Relaxed crystal structures

RhCu3H (Imma), relaxed in r2SCAN:
{"group": "Imma", "cell": {"a": 5.228, "b": 7.496, "c": 5.241}, "sites": [["Rh", "4e", 0, 0.25, 0.0132], ["Cu", "4e", 0, 0.25, 0.5204], ["Cu", "8g", 0.25, 0.5099, 0.25], ["H", "4c", 0.25, 0.25, 0.25]]}

BaRh2Cu (R3m), relaxed in r2SCAN:
{"group": "R3m", "cell": {"a": 4.359, "c": 16.445}, "sites": [["Ba", "3a", 0, 0, 0], ["Rh", "3a", 0, 0, 0.1839], ["Rh", "3a", 0, 0, 0.5084], ["Cu", "3a", 0, 0, 0.815]]}

BaRh2Cu (R-3m), relaxed in r2SCAN:
{"group": "R-3m", "cell": {"a": 5.484, "c": 25.922}, "sites": [["Ba", "3a", 0, 0, 0], ["Ba", "6c", 0, 0, 0.1385], ["Cu", "3b", 0, 0, 0.5], ["Cu", "6c", 0, 0, 0.3332], ["Rh", "18h", 0.4995, 0.5005, 0.0787]]}

Ca2RhCu3 (Cm), relaxed in r2SCAN:
{"group": "Cm", "cell": {"a": 10.175, "b": 4.28, "c": 7.03, "beta": 134.53}, "sites": [["Ca", "2a", 0.545, 0, 0.295], ["Ca", "2a", 0.4389, 0, 0.6901], ["Rh", "2a", 0.1507, 0, 0.0936], ["Cu", "2a", 0.1544, 0, 0.7247], ["Cu", "2a", 0.8276, 0, 0.8966], ["Cu", "2a", 0.8305, 0, 0.2703]]}

Mg3Rh2Cu (Cmmm), relaxed in r2SCAN:
{"group": "Cmmm", "cell": {"a": 4.292, "b": 12.923, "c": 3.197}, "sites": [["Mg", "2a", 0, 0, 0], ["Mg", "4i", 0, 0.3279, 0], ["Rh", "4j", 0, 0.1596, 0.5], ["Cu", "2c", 0.5, 0, 0.5]]}
